Relaxed point defects in Ag3Cu3P2S8 (P1)

Each is one defect in a periodic cell, named by the atoms that it adds and removes. Nearby atoms may have rearranged, and its site needn't be the most stable one. Unless it was free, the lattice is the bulk crystal's, which may come from another functional.

Pd in place of one Ag atom (Ag11Cu12P8PdS32, charge -1), relaxed in r2SCAN:
64
Lattice="6.2548 -6.305 7.7088 -6.1573 6.4214 7.7005 -6.2678 -6.3091 7.7062" pbc="T T T"
Ag 0.002 -0.003 0.023
S -0.902 -1.129 2.181
P -0.095 -0.116 3.824
S -0.934 -0.896 5.541
Ag 0.066 -3.247 5.679
Cu -3.217 -0.852 5.824
S -3.743 -3.125 5.978
S 2.529 -3.097 6
S -3.731 3.231 5.996
Ag -0.023 -6.299 7.746
S -3.767 -6.077 7.685
S 2.491 -6.077 7.717
P -3.153 -4.073 7.726
P 3.106 -4.079 7.72
P -3.109 2.308 7.734
S -1.1 -3.98 7.78
S -3.715 0.304 7.754
S -3.96 -3.119 9.386
S 2.283 -3.097 9.365
S -3.906 3.33 9.369
Cu 3.065 -7.271 9.632
Cu -3.165 -7.198 9.639
Cu -6.213 -3.205 9.611
Cu 0.03 -3.231 9.616
Cu -3.129 -0.963 9.627
Cu -6.167 3.2 9.617
S -0.87 -7.496 9.868
S -7.083 -1.092 9.864
S -0.835 -1.105 9.861
Pd -3.118 -4.706 10.961
S -0.814 -4.499 11.325
S -6.951 -4.462 11.382
S -6.857 1.88 11.376
P -0.139 -6.424 11.505
Ag 3.05 -4.394 11.479
P -6.3 -0.086 11.511
P -0.056 -0.1 11.508
Ag -3.16 2.014 11.477
S 1.954 -6.672 11.559
S -4.284 -6.628 11.586
S -4.218 -0.307 11.555
S -0.919 -7.237 13.234
S -7.107 -0.882 13.225
S -0.848 -0.889 13.23
Ag 0.057 -3.325 13.326
Ag 0.051 -9.606 13.412
Ag -6.084 -3.266 13.392
Cu -3.191 -7.095 13.536
Cu -3.134 -0.863 13.519
Cu -9.391 -0.823 13.493
S -3.643 -3.128 13.67
Ag -6.223 -6.218 15.427
Ag 0.033 -6.228 15.405
P -3.1 -3.993 15.427
S -1.113 -10.304 15.53
S -3.717 -5.999 15.464
S -7.329 -3.901 15.504
S -1.046 -3.909 15.535
S -3.904 -3.035 17.098
Cu -3.119 -7.24 17.324
Cu -6.16 -3.174 17.32
S -6.882 -4.442 19.085
S -4.239 -6.642 19.246
Ag -3.142 -4.335 19.196

Cl in place of one S atom (Ag12ClCu12P8S31, charge +1), loosely relaxed in r2SCAN:
64
Lattice="6.2548 -6.305 7.7088 -6.1573 6.4214 7.7005 -6.2678 -6.3091 7.7062" pbc="T T T"
S -0.882 -1.191 2.146
P -0.088 -0.184 3.787
S -0.907 -0.913 5.517
Ag 0.082 -3.284 5.658
Cu -3.183 -0.86 5.767
S -3.745 -3.129 5.923
S 2.533 -3.154 5.989
S -3.731 3.237 5.998
Ag -6.25 -6.317 7.747
S -3.754 -6.065 7.707
S 2.497 -6.07 7.73
P -3.142 -4.06 7.655
P 3.12 -4.075 7.739
Ag -6.201 0.019 7.742
Ag 0.016 0.043 7.733
S -3.711 0.29 7.692
P -3.096 2.28 7.716
Ag 0.002 -6.24 7.801
S -1.098 -3.948 7.767
S -3.964 -3.041 9.274
S 2.303 -3.115 9.383
S -3.894 3.265 9.368
Cu -6.201 -3.164 9.519
Cu -3.168 -7.294 9.614
Cu 3.085 -7.307 9.615
Cu 0.046 -3.226 9.6
Cu -3.082 -0.885 9.565
Cu -6.147 3.147 9.565
S -0.877 -7.476 9.869
S -7.115 -1.108 9.881
S -0.826 -1.12 9.872
Ag -3.108 -4.725 10.898
S -6.856 -4.524 11.257
S -6.829 1.881 11.34
S -0.681 -4.483 11.374
Ag -3.159 1.885 11.435
S 1.987 -6.656 11.524
P -0.094 -6.449 11.51
Ag 3.128 -4.362 11.523
S -4.232 -0.456 11.513
P -6.305 -0.085 11.501
P -0.052 -0.093 11.506
S -4.284 -6.782 11.593
S -0.895 -7.223 13.234
Ag -6.609 -3.183 13.23
S -0.883 -0.843 13.241
S -7.101 -0.777 13.27
Ag 0.044 -9.596 13.377
Ag 0.051 -3.216 13.387
Cu -3.036 -0.213 13.351
Cu -9.391 -0.811 13.513
Cu -3.168 -7.219 13.565
Cl -3.799 -3.227 13.831
S -1.104 -10.311 15.491
S -3.736 -6.086 15.475
S -1.085 -3.976 15.513
S -7.31 -3.94 15.499
P -3.095 -4.137 15.58
S -3.915 -3.074 17.134
Cu -6.182 -3.162 17.313
Cu -3.136 -7.271 17.364
S -6.882 -4.438 19.067
Ag -3.106 -4.385 19.225
S -4.247 -6.66 19.27

Cl in place of one S atom (Ag12ClCu12P8S31, charge -1), loosely relaxed in r2SCAN:
64
Lattice="6.2548 -6.305 7.7088 -6.1573 6.4214 7.7005 -6.2678 -6.3091 7.7062" pbc="T T T"
S -0.915 -1.191 2.164
P -0.13 -0.182 3.8
S -0.932 -0.922 5.54
Ag 0.047 -3.293 5.665
Cu -3.2 -0.862 5.78
S -3.767 -3.133 5.949
S 2.499 -3.123 6.048
S -3.711 3.248 5.987
S 2.514 -6.176 7.67
S -3.78 -6.067 7.709
P 3.101 -4.152 7.731
P -3.168 -4.064 7.674
Ag -6.21 0.14 7.742
S -3.704 0.293 7.704
P -3.079 2.291 7.703
Ag -6.172 6.363 7.725
Ag 0.01 -6.303 7.766
S -1.119 -3.992 7.783
S -3.987 -3.087 9.301
S -3.9 3.308 9.327
S 2.288 -3.193 9.379
Cu 3.029 -7.396 9.604
Cu -3.169 -7.218 9.628
Cu -6.233 -3.209 9.592
Cu 0.026 -3.229 9.595
Cu -3.141 -0.957 9.583
Cu -6.151 3.149 9.553
S -0.891 -7.474 9.883
S -7.082 -1.105 9.878
S -0.859 -1.123 9.865
Ag -3.119 -4.744 11.065
S -6.905 -4.523 11.349
S -6.925 1.926 11.342
S -0.647 -4.487 11.388
S -4.235 -0.029 11.378
S 1.974 -6.667 11.536
P -0.101 -6.453 11.522
Ag 3.082 -4.375 11.536
P -0.077 -0.127 11.516
P -6.303 -0.011 11.473
Ag -3.091 2.207 11.506
S -4.326 -6.849 11.593
Cl -3.81 -2.873 12.706
S -0.926 -7.218 13.243
S -0.907 -0.872 13.235
S -7.078 -0.805 13.222
Cu -3.173 -0.641 13.308
Ag 0.004 -9.586 13.407
Ag -6.248 -3.208 13.384
Ag 0.023 -3.263 13.491
Cu -9.364 -0.781 13.517
Cu -3.213 -7.13 13.602
Ag -6.164 -6.255 15.434
S -1.119 -10.352 15.521
P -3.27 -4.009 15.487
S -7.291 -3.946 15.518
S -3.699 -6.128 15.57
S -1.147 -3.956 15.562
Cu -6.15 -3.155 17.326
S -3.897 -3.147 17.335
Cu -3.107 -7.31 17.4
S -6.859 -4.461 19.079
S -4.275 -6.772 19.28
Ag -3.172 -4.504 19.31

Cl in place of one S atom (Ag12ClCu12P8S31, atomic moments summing to 0.7 μB), loosely relaxed in r2SCAN:
64
Lattice="6.2548 -6.305 7.7088 -6.1573 6.4214 7.7005 -6.2678 -6.3091 7.7062" pbc="T T T"
Ag 0.007 -0.014 0.019
S -0.877 -1.175 2.153
P -0.101 -0.165 3.797
S -0.908 -0.919 5.525
Ag 0.038 -3.297 5.675
Cu -3.181 -0.841 5.763
S -3.764 -3.108 5.972
S 2.493 -3.141 6.028
S -3.715 3.247 5.982
Ag 0.007 -6.294 7.73
S -3.767 -6.068 7.707
S 2.51 -6.145 7.675
P -3.163 -4.067 7.69
P 3.104 -4.137 7.728
Ag -6.177 0.02 7.7
S -3.687 0.306 7.687
P -3.074 2.301 7.703
S -1.118 -3.99 7.79
S -3.984 -3.072 9.313
S -3.871 3.302 9.344
S 2.272 -3.207 9.386
Cu 3.078 -7.364 9.588
Cu -3.156 -7.222 9.63
Cu -6.229 -3.208 9.593
Cu 0.011 -3.236 9.606
Cu -3.115 -0.942 9.55
Cu -6.117 3.156 9.587
S -0.877 -7.46 9.862
S -7.096 -1.105 9.856
S -0.836 -1.118 9.86
Ag -3.14 -4.611 11.142
S -6.899 -4.511 11.345
S -6.913 1.924 11.334
S -0.649 -4.487 11.401
S -4.245 -0.15 11.391
S 1.981 -6.692 11.515
P -0.096 -6.456 11.51
Ag 3.094 -4.402 11.548
P -0.059 -0.104 11.501
P -6.312 -0.026 11.462
Ag -3.101 2.092 11.516
S -4.294 -6.778 11.588
Cl -3.743 -2.916 13.112
S -0.918 -7.241 13.224
S -7.104 -0.791 13.206
S -0.883 -0.844 13.228
Ag -6.281 -3.168 13.343
Cu -3.141 -0.582 13.331
Ag 0.022 -9.608 13.402
Ag 0.033 -3.222 13.469
Cu -9.385 -0.808 13.505
Cu -3.202 -7.187 13.586
Ag -6.2 -6.238 15.43
S -1.121 -10.325 15.517
S -7.288 -3.925 15.49
S -3.704 -6.182 15.562
P -3.097 -4.183 15.588
S -1.054 -4.015 15.575
S -3.903 -3.106 17.181
Cu -6.157 -3.153 17.306
Cu -3.122 -7.404 17.417
S -6.86 -4.442 19.063
S -4.246 -6.668 19.263
Ag -3.171 -4.371 19.292

Cl in place of one S atom (Ag12ClCu12P8S31, charge +1), relaxed in HSE06:
64
Lattice="6.2548 -6.305 7.7088 -6.1573 6.4214 7.7005 -6.2678 -6.3091 7.7062" pbc="T T T"
S -0.857 -1.179 2.157
P -0.087 -0.187 3.788
S -0.884 -0.921 5.506
Ag 0.073 -3.292 5.664
Cu -3.183 -0.851 5.765
S -3.743 -3.142 5.934
S 2.53 -3.172 5.996
S -3.717 3.236 6.001
Ag -6.266 -6.298 7.742
S -3.767 -6.029 7.721
S 2.49 -6.045 7.73
P -3.147 -4.06 7.654
P 3.114 -4.077 7.734
Ag -6.211 0.033 7.744
Ag -0.004 0.057 7.732
S -3.716 0.317 7.688
P -3.102 2.281 7.705
Ag -0.013 -6.222 7.802
S -1.12 -3.939 7.764
S -3.938 -3.048 9.261
S -3.877 3.249 9.345
S 2.325 -3.125 9.371
Cu -6.186 -3.178 9.52
Cu -3.16 -7.291 9.6
Cu 3.099 -7.29 9.609
Cu 0.056 -3.245 9.609
Cu -3.071 -0.867 9.56
Cu -6.139 3.131 9.575
S -0.856 -7.463 9.88
S -7.093 -1.1 9.896
S -0.802 -1.11 9.885
Ag -3.128 -4.697 10.948
S -6.865 -4.543 11.268
S -0.688 -4.51 11.383
S -6.836 1.861 11.355
Ag -3.167 1.895 11.422
S 1.957 -6.662 11.52
P -0.099 -6.457 11.512
Ag 3.118 -4.378 11.519
S -4.263 -0.444 11.505
P -6.307 -0.088 11.504
P -0.052 -0.095 11.507
S -4.305 -6.784 11.577
S -0.87 -7.234 13.229
Ag -6.601 -3.19 13.239
S -0.861 -0.85 13.228
S -7.082 -0.783 13.26
Cu -3.041 -0.226 13.349
Ag 0.041 -9.606 13.382
Ag 0.061 -3.223 13.38
Cu -9.394 -0.784 13.522
Cu -3.164 -7.213 13.551
Cl -3.774 -3.249 13.856
S -1.125 -10.309 15.486
S -3.745 -6.065 15.469
S -1.1 -3.973 15.503
S -7.333 -3.936 15.492
P -3.095 -4.144 15.576
S -3.9 -3.083 17.104
Cu -6.18 -3.18 17.321
Cu -3.128 -7.261 17.362
S -6.891 -4.46 19.084
Ag -3.112 -4.393 19.224
S -4.271 -6.654 19.269

Cl in place of one S atom (Ag12ClCu12P8S31, atomic moments summing to 0.7 μB), relaxed in HSE06:
64
Lattice="6.2548 -6.305 7.7088 -6.1573 6.4214 7.7005 -6.2678 -6.3091 7.7062" pbc="T T T"
Ag -0.011 0.009 0.019
S -0.86 -1.164 2.162
P -0.096 -0.167 3.792
S -0.88 -0.926 5.51
Ag 0.033 -3.306 5.673
Cu -3.174 -0.832 5.76
S -3.767 -3.118 5.973
S 2.492 -3.148 6.036
S -3.71 3.249 5.993
Ag -0.002 -6.271 7.732
S 2.507 -6.117 7.671
S -3.778 -6.038 7.71
P -3.168 -4.068 7.674
P 3.091 -4.136 7.723
Ag -6.191 0.035 7.702
S -3.688 0.324 7.689
P -3.087 2.296 7.694
S -1.138 -3.978 7.787
S -3.954 -3.092 9.295
S -3.849 3.293 9.326
S 2.3 -3.218 9.382
Cu 3.083 -7.352 9.578
Cu -3.151 -7.213 9.622
Cu 0.023 -3.252 9.617
Cu -6.213 -3.224 9.595
Cu -3.106 -0.936 9.556
Cu -6.107 3.143 9.596
S -0.858 -7.457 9.867
S -7.075 -1.098 9.862
S -0.813 -1.11 9.875
Ag -3.156 -4.603 11.167
S -6.924 1.901 11.347
S -6.903 -4.53 11.356
S -0.66 -4.509 11.415
S -4.275 -0.159 11.401
S 1.951 -6.708 11.512
P -0.1 -6.459 11.501
P -0.057 -0.108 11.504
P -6.322 -0.034 11.46
Ag -3.104 2.085 11.51
S -4.315 -6.784 11.586
Ag 3.092 -4.423 11.556
S -0.886 -7.247 13.21
Cl -3.737 -2.946 13.166
S -0.859 -0.854 13.22
S -7.077 -0.795 13.199
Ag -6.266 -3.17 13.34
Cu -3.142 -0.598 13.332
Ag 0.015 -9.616 13.409
Ag 0.032 -3.225 13.462
Cu -9.381 -0.785 13.505
Cu -3.19 -7.17 13.583
Ag -6.217 -6.224 15.428
S -1.15 -10.317 15.515
S -7.315 -3.919 15.475
S -3.706 -6.124 15.555
P -3.106 -4.156 15.571
S -1.085 -4.005 15.573
S -3.882 -3.124 17.167
Cu -6.153 -3.172 17.306
Cu -3.114 -7.385 17.405
S -6.857 -4.46 19.081
S -4.273 -6.666 19.257
Ag -3.179 -4.386 19.296

Cl in place of one S atom (Ag12ClCu12P8S31, charge -1), loosely relaxed in HSE06:
64
Lattice="6.2548 -6.305 7.7088 -6.1573 6.4214 7.7005 -6.2678 -6.3091 7.7062" pbc="T T T"
S -0.892 -1.179 2.174
P -0.124 -0.187 3.797
S -0.905 -0.931 5.524
Ag 0.044 -3.307 5.663
Cu -3.199 -0.856 5.776
S -3.766 -3.153 5.946
S -3.711 3.235 5.993
S 2.497 -3.13 6.065
S 2.506 -6.135 7.667
S -3.787 -6.036 7.703
P 3.095 -4.15 7.731
P -3.177 -4.061 7.667
Ag -6.241 0.164 7.744
S -3.716 0.323 7.695
P -3.089 2.289 7.695
Ag -0.007 -6.28 7.762
S -1.144 -3.984 7.773
S -3.959 -3.106 9.292
S -3.886 3.298 9.308
S 2.314 -3.205 9.375
Cu 3.032 -7.392 9.585
Cu -3.167 -7.222 9.608
Cu -6.22 -3.226 9.609
Cu 0.034 -3.245 9.599
Cu -3.133 -0.948 9.582
Cu -6.154 3.122 9.558
S -0.872 -7.46 9.888
S -7.058 -1.092 9.89
S -0.836 -1.115 9.883
Ag -3.128 -4.745 11.094
S -6.898 -4.541 11.375
S -0.653 -4.513 11.397
S -4.261 -0.021 11.377
S -6.943 1.894 11.36
S 1.944 -6.683 11.529
P -0.105 -6.46 11.521
Ag 3.091 -4.403 11.542
P -0.074 -0.133 11.523
P -6.305 -0.021 11.481
Ag -3.084 2.209 11.509
S -4.349 -6.863 11.588
Cl -3.802 -2.867 12.713
S -0.901 -7.226 13.232
S -0.877 -0.879 13.231
S -7.047 -0.817 13.214
Cu -3.166 -0.632 13.306
Ag 0 -9.595 13.417
Ag -6.203 -3.216 13.407
Ag 0.014 -3.27 13.491
Cu -9.351 -0.776 13.518
Cu -3.213 -7.099 13.607
Ag -6.179 -6.235 15.432
Ag 0.073 0.079 15.435
S -1.142 -10.345 15.523
P -3.285 -3.999 15.47
S -7.318 -3.936 15.51
S -3.714 -6.078 15.568
S -1.181 -3.939 15.553
Cu -6.139 -3.164 17.33
S -3.88 -3.157 17.301
Cu -3.103 -7.295 17.387
S -6.851 -4.481 19.099
S -4.302 -6.78 19.284
Ag -3.193 -4.514 19.301

One interstitial H atom (Ag12Cu12HP8S32, charge +1), loosely relaxed in r2SCAN:
65
Lattice="6.2548 -6.305 7.7088 -6.1573 6.4214 7.7005 -6.2678 -6.3091 7.7062" pbc="T T T"
S -0.9 -1.148 2.076
P -0.132 -0.171 3.729
S -0.981 -1.04 5.395
Ag 0.085 -3.39 5.699
Cu -3.236 -0.894 5.797
S -3.781 -3.147 5.987
S 2.514 -3.113 5.996
S -3.644 3.209 5.989
Ag -0.04 -6.236 7.727
S -3.773 -6.081 7.725
S 2.46 -6.06 7.727
P -3.181 -4.081 7.725
P 3.085 -4.071 7.729
Ag -6.223 0.027 7.716
S -3.713 0.264 7.711
P -3.098 2.26 7.734
S -1.137 -3.931 7.813
H -0.379 -0.368 9.036
S -4 -3.115 9.381
S 2.258 -3.085 9.375
S -3.912 3.259 9.363
Cu -3.18 -7.294 9.61
Cu 3.066 -7.269 9.605
Cu 0.015 -3.261 9.635
Cu -3.216 -0.935 9.596
Cu -6.172 3.164 9.592
Cu -6.255 -3.212 9.652
S -0.903 -7.437 9.856
S -7.117 -1.104 9.868
S -0.938 -1.163 10.01
S -6.932 -4.5 11.409
S -0.697 -4.47 11.416
Ag 3.062 -4.407 11.442
S -6.881 1.879 11.355
S -4.319 -6.732 11.518
S 1.949 -6.685 11.541
P -0.125 -6.439 11.508
Ag -3.234 -4.439 11.48
P -6.333 -0.083 11.502
Ag -3.171 1.983 11.487
S -4.255 -0.32 11.554
P -0.018 -0.005 11.651
S -0.949 -7.215 13.221
S -7.12 -0.855 13.239
S -0.891 -0.888 13.256
Ag 0.156 -3.257 13.434
Ag 0.012 -9.555 13.466
Cu -3.238 -7.151 13.511
Ag -6.195 -3.199 13.452
Cu -9.385 -0.828 13.529
Cu -3.187 -0.818 13.53
S -3.706 -3.082 13.695
Ag -6.011 -5.922 14.667
Ag -0.01 -12.576 15.407
P -3.097 -4.006 15.439
S -3.704 -6.016 15.465
S -1.056 -3.952 15.519
S -1.143 -10.292 15.557
S -7.311 -3.99 15.604
S -3.914 -3.018 17.076
Cu -3.147 -7.254 17.358
Cu -6.166 -3.103 17.353
S -6.884 -4.398 19.116
Ag -3.145 -4.311 19.169
S -4.241 -6.616 19.292

One interstitial H atom (Ag12Cu12HP8S32, charge -1), loosely relaxed in r2SCAN:
65
Lattice="6.2548 -6.305 7.7088 -6.1573 6.4214 7.7005 -6.2678 -6.3091 7.7062" pbc="T T T"
P -0.067 -0.231 3.781
Ag 0.007 -3.228 5.64
S -0.837 -0.858 5.643
Cu -3.107 -0.832 5.769
S -3.706 -3.122 5.983
S 2.486 -3.105 5.97
S -3.719 3.233 5.964
Ag -6.164 -5.974 7.636
Ag -0.064 -6.312 7.742
S 2.427 -6.025 7.659
P -3.126 -4.077 7.716
P 3.066 -4.053 7.699
Ag -6.14 -0.237 7.733
S -3.694 0.303 7.699
P -3.129 2.315 7.714
S -3.715 -6.078 7.751
S -1.086 -3.973 7.801
S -3.962 -3.08 9.343
S -3.978 3.289 9.348
S 2.274 -3.11 9.375
Cu -6.246 3.082 9.45
Cu 2.933 -7.265 9.59
Cu 0.026 -3.214 9.613
Cu -3.14 -0.909 9.597
Cu -3.2 -7.313 9.734
Cu -6.208 -3.281 9.668
S -0.851 -1.105 9.844
S -0.888 -7.469 9.868
S -7.116 -1.14 9.91
S -6.853 1.919 11.317
S -6.851 -4.485 11.45
S -0.615 -4.488 11.408
Ag -3.191 2 11.448
S 2.005 -6.707 11.538
P -0.085 -6.464 11.511
Ag 3.181 -4.45 11.451
Ag -3.148 -4.322 11.46
S -4.243 -0.325 11.536
P -6.328 -0.061 11.498
P -0.072 -0.096 11.475
S -4.192 -6.587 11.645
S -0.858 -7.32 13.202
S -7.134 -0.821 13.224
S -0.852 -0.831 13.216
Ag 0.118 -9.747 13.384
Ag -6.129 -3.199 13.422
Cu -3.118 -7.199 13.535
Ag 0.052 -3.19 13.49
Cu -9.42 -0.816 13.509
Cu -3.13 -0.795 13.494
S -3.668 -3.08 13.721
S -3.777 -6.097 15.425
S -1.077 -4.287 15.437
P -3.118 -4.128 15.419
S -1.165 -10.113 15.518
Ag -6.263 -6.159 15.485
S -7.359 -3.85 15.508
H -1.555 -1.68 15.578
S -1.037 -1.226 16.761
S -3.945 -3.114 17.052
Cu -3.143 -7.26 17.329
Cu -6.192 -3.179 17.316
S -6.919 -4.442 19.055
S -4.255 -6.626 19.241
Ag -3.138 -4.33 19.171

One interstitial H atom (Ag12Cu12HP8S32, atomic moments summing to 0.7 μB), loosely relaxed in r2SCAN:
65
Lattice="6.2548 -6.305 7.7088 -6.1573 6.4214 7.7005 -6.2678 -6.3091 7.7062" pbc="T T T"
S -0.907 -1.149 2.105
P -0.14 -0.171 3.752
S -0.98 -1.03 5.431
Ag 0.07 -3.353 5.73
Cu -3.23 -0.887 5.785
S -3.77 -3.148 6.002
S 2.51 -3.103 5.996
S -3.634 3.237 5.999
S -3.793 0.302 7.643
S -3.813 -6.127 7.74
S 2.49 -6.06 7.689
P -3.195 -4.142 7.717
P 3.064 -4.054 7.738
P -3.105 2.263 7.73
S -1.154 -4.133 7.758
H -0.541 -0.465 8.883
S -4.053 -3.193 9.366
S 2.205 -3.071 9.373
Cu -3.356 -0.997 9.442
S -3.907 3.233 9.385
Cu -0.047 -3.251 9.525
Cu -3.2 -7.318 9.629
Cu 3.055 -7.25 9.593
Cu -6.164 3.162 9.585
Cu -6.297 -3.242 9.692
S -1.17 -1.308 9.751
S -0.925 -7.458 9.883
S -7.113 -1.112 9.886
S -6.964 -4.506 11.448
S -0.67 -4.452 11.369
Ag 3.018 -4.381 11.446
S -6.832 1.877 11.366
S -4.326 -6.712 11.537
S 1.938 -6.685 11.536
P -0.139 -6.424 11.507
Ag -3.204 -4.415 11.481
S -4.223 -0.333 11.489
P -6.293 -0.09 11.509
Ag -3.062 1.937 11.506
P 0.083 0.03 11.575
S -0.975 -7.157 13.231
S -7.047 -0.879 13.249
S -0.804 -0.828 13.245
Ag 0.151 -3.176 13.363
Cu -3.083 -0.776 13.445
Cu -3.266 -7.126 13.545
Ag -6.162 -3.233 13.487
Ag 0.029 -9.453 13.585
Cu -9.291 -0.839 13.594
S -3.681 -3.057 13.687
Ag -5.981 -5.932 14.71
Ag -0.045 -12.578 15.412
P -3.083 -3.985 15.434
Ag -0.035 -6.26 15.461
S -3.672 -6 15.514
S -1.041 -3.903 15.491
Ag -6.132 0.04 15.479
S -1.168 -10.285 15.591
S -7.319 -3.993 15.631
S -3.924 -2.994 17.056
Cu -6.176 -3.138 17.419
Cu -3.158 -7.266 17.478
Ag -3.088 -4.217 19.144
S -6.807 -4.305 19.241
S -4.083 -6.508 19.409

One interstitial Mg atom (Ag12Cu12MgP8S32, charge +2), loosely relaxed in r2SCAN:
65
Lattice="6.2548 -6.305 7.7088 -6.1573 6.4214 7.7005 -6.2678 -6.3091 7.7062" pbc="T T T"
S -0.847 -1.152 2.108
P -0.083 -0.132 3.739
S -0.84 -0.914 5.469
Ag 0.104 -3.287 5.685
Cu -3.112 -0.781 5.681
S -3.751 -3.018 5.775
S 2.549 -3.079 5.987
S -3.743 3.219 5.995
P -3.235 -3.968 7.471
S -3.776 -5.981 7.558
S -3.679 0.228 7.631
S 2.509 -6.036 7.72
P 3.14 -4.047 7.723
P -3.099 2.222 7.694
S -1.165 -4.006 7.799
Ag -6.165 0.138 7.777
S -3.931 -3.163 9.257
S -4.037 3.074 9.35
S 2.319 -3.075 9.364
Cu 0.066 -3.101 9.55
Cu -3.15 -0.976 9.537
Cu 3.102 -7.301 9.571
Cu -6.177 -3.2 9.554
Cu -6.29 3.115 9.639
Mg -2.495 -5.426 9.671
S -7.106 -1.107 9.779
S -0.874 -1.069 9.827
S -0.89 -7.475 9.891
Cu -2.99 -8.092 10.342
S -6.852 -4.479 11.311
S -0.687 -4.495 11.275
P -6.33 -0.138 11.434
S -6.878 1.841 11.406
S -4.176 -6.589 11.485
S 2.017 -6.584 11.471
P -0.041 -6.472 11.538
Ag 3.144 -4.267 11.507
S -4.249 -0.407 11.466
P -0.072 -0.083 11.475
Ag -3.183 1.922 11.54
Ag -2.922 -4.572 12.402
S -7.171 -0.985 13.111
S -0.886 -0.862 13.193
S -0.828 -7.171 13.288
Ag 0.011 -9.593 13.376
Ag -6.188 -3.329 13.384
Ag 0.051 -3.205 13.395
Cu -3.136 -0.616 13.426
Cu -3.118 -7.139 13.506
Cu -9.435 -0.852 13.45
S -3.82 -2.879 13.89
Ag -6.003 0.395 14.778
Ag -6.23 -6.208 15.412
S -3.744 -5.975 15.419
Ag 0.105 0.086 15.375
S -1.089 -10.316 15.503
P -3.156 -3.963 15.514
S -7.339 -3.911 15.51
S -1.109 -3.91 15.511
S -3.922 -3.026 17.189
Cu -3.138 -7.209 17.273
Cu -6.169 -3.194 17.302
S -6.905 -4.429 19.071
Ag -3.132 -4.446 19.147
S -4.271 -6.684 19.212

One interstitial Mg atom (Ag12Cu12MgP8S32), loosely relaxed in r2SCAN:
65
Lattice="6.2548 -6.305 7.7088 -6.1573 6.4214 7.7005 -6.2678 -6.3091 7.7062" pbc="T T T"
S -0.879 -1.211 2.149
P -0.122 -0.198 3.787
S -0.927 -0.986 5.506
Ag 0.03 -3.363 5.72
Cu -3.197 -0.888 5.79
S -3.753 -3.142 5.903
S 2.499 -3.28 5.988
S -3.555 3.257 5.977
S 2.525 -6.252 7.697
S -3.781 -6.051 7.695
P 3.09 -4.218 7.734
P -3.183 -4.04 7.656
S -3.67 0.314 7.687
P -2.99 2.298 7.71
S -1.136 -4.004 7.833
Ag -6.108 0.388 8.112
S -4.043 -2.991 9.2
S 2.257 -3.162 9.325
S -3.852 3.317 9.313
Cu -3.137 -7.18 9.609
Cu -6.266 -3.236 9.634
Cu -0.01 -3.163 9.628
Cu -3.103 -0.889 9.596
Cu -6.096 3.103 9.569
Cu 3.048 -7.398 9.668
S -0.853 -7.433 9.85
S -0.833 -1.052 9.823
S -7.103 -1.131 9.88
Ag -3.299 -4.59 10.922
S -6.915 -4.545 11.382
S -0.67 -4.469 11.438
S -6.851 1.857 11.352
Ag -3.128 2.028 11.375
P -0.072 -6.447 11.493
Ag 3.086 -4.304 11.454
S -4.211 -0.235 11.485
P -6.274 -0.102 11.503
P -0.065 -0.103 11.506
S -4.308 -6.847 11.569
S 1.991 -6.594 11.568
Ag -9.309 1.611 11.772
S -3.615 -3.198 12.961
S -0.944 -7.177 13.232
S -7.059 -0.929 13.212
S -0.892 -0.869 13.211
Cu -3.181 -0.997 13.414
Ag 0.022 -9.61 13.493
Mg -2.125 -4.97 13.548
Ag -6.004 -3.343 13.454
Ag 0.255 -3.103 13.507
Cu -9.33 -0.722 13.484
Cu -3.472 -7.338 13.675
Ag -6.109 -6.283 15.274
Ag -6.14 0.122 15.352
Ag 0.089 0.055 15.405
S -3.661 -5.978 15.496
S -1.189 -3.788 15.526
S -1.137 -10.377 15.555
S -7.211 -3.95 15.557
P -3.422 -3.652 15.716
Cu -3.134 -7.244 17.302
Cu -6.137 -3.139 17.422
S -3.877 -3.143 17.687
S -6.869 -4.439 19.142
S -4.273 -6.847 19.24

One interstitial Mg atom (Ag12Cu12MgP8S32, charge +1, atomic moments summing to 0.7 μB), loosely relaxed in r2SCAN:
65
Lattice="6.2548 -6.305 7.7088 -6.1573 6.4214 7.7005 -6.2678 -6.3091 7.7062" pbc="T T T"
S -1.021 -1.19 2.062
P -0.161 -0.175 3.693
S -0.935 -0.921 5.478
Ag 0.092 -3.215 5.687
Cu -3.168 -0.809 5.732
S -3.772 -3.049 5.788
S 2.557 -3.028 5.987
S -3.786 3.228 6.018
P -3.261 -3.985 7.493
S -3.786 -5.996 7.585
S 2.467 -6.015 7.695
P 3.132 -4.035 7.7
S -3.697 0.245 7.664
P -3.116 2.239 7.708
S -1.188 -4.018 7.805
Ag -6.17 0.178 7.842
Ag -6.162 6.37 7.751
S -3.959 -3.169 9.268
S 2.313 -3.059 9.338
S -4.01 3.146 9.363
Cu 2.987 -7.335 9.522
Cu 0.067 -3.063 9.488
Cu -6.204 -3.239 9.586
Cu -3.158 -0.995 9.551
Cu -6.281 3.146 9.636
Mg -2.485 -5.444 9.732
S -0.751 -7.461 9.838
S -7.113 -1.116 9.786
S -0.877 -1.052 9.808
Cu -2.838 -8.112 10.347
S -0.581 -4.497 11.231
S -6.983 -4.498 11.295
P -6.338 -0.145 11.439
S -6.86 1.841 11.408
S 2.085 -6.586 11.477
S -3.855 -6.53 11.501
P 0.037 -6.478 11.519
Ag 3.064 -4.217 11.515
S -4.252 -0.394 11.471
P -0.088 -0.094 11.476
Ag -3.229 1.959 11.559
Ag -2.782 -4.502 12.466
S -7.178 -1.015 13.103
S -0.884 -0.855 13.207
S -0.685 -7.175 13.299
Ag -6.168 -3.406 13.319
Ag -0.003 -9.634 13.357
Ag -0.001 -3.224 13.372
Cu -3.133 -0.633 13.431
Cu -2.959 -7.11 13.508
Cu -9.441 -0.852 13.464
S -3.839 -2.877 13.913
Ag -6.035 0.425 14.73
Ag -6.23 -6.201 15.322
S -3.735 -5.992 15.407
S -1.098 -10.316 15.492
P -3.167 -3.983 15.525
S -7.353 -3.895 15.483
S -1.119 -3.906 15.515
S -3.961 -3.077 17.196
Cu -3.143 -7.194 17.28
Cu -6.21 -3.236 17.306
S -6.941 -4.447 19.069
S -4.284 -6.692 19.218
Ag -3.113 -4.461 19.157
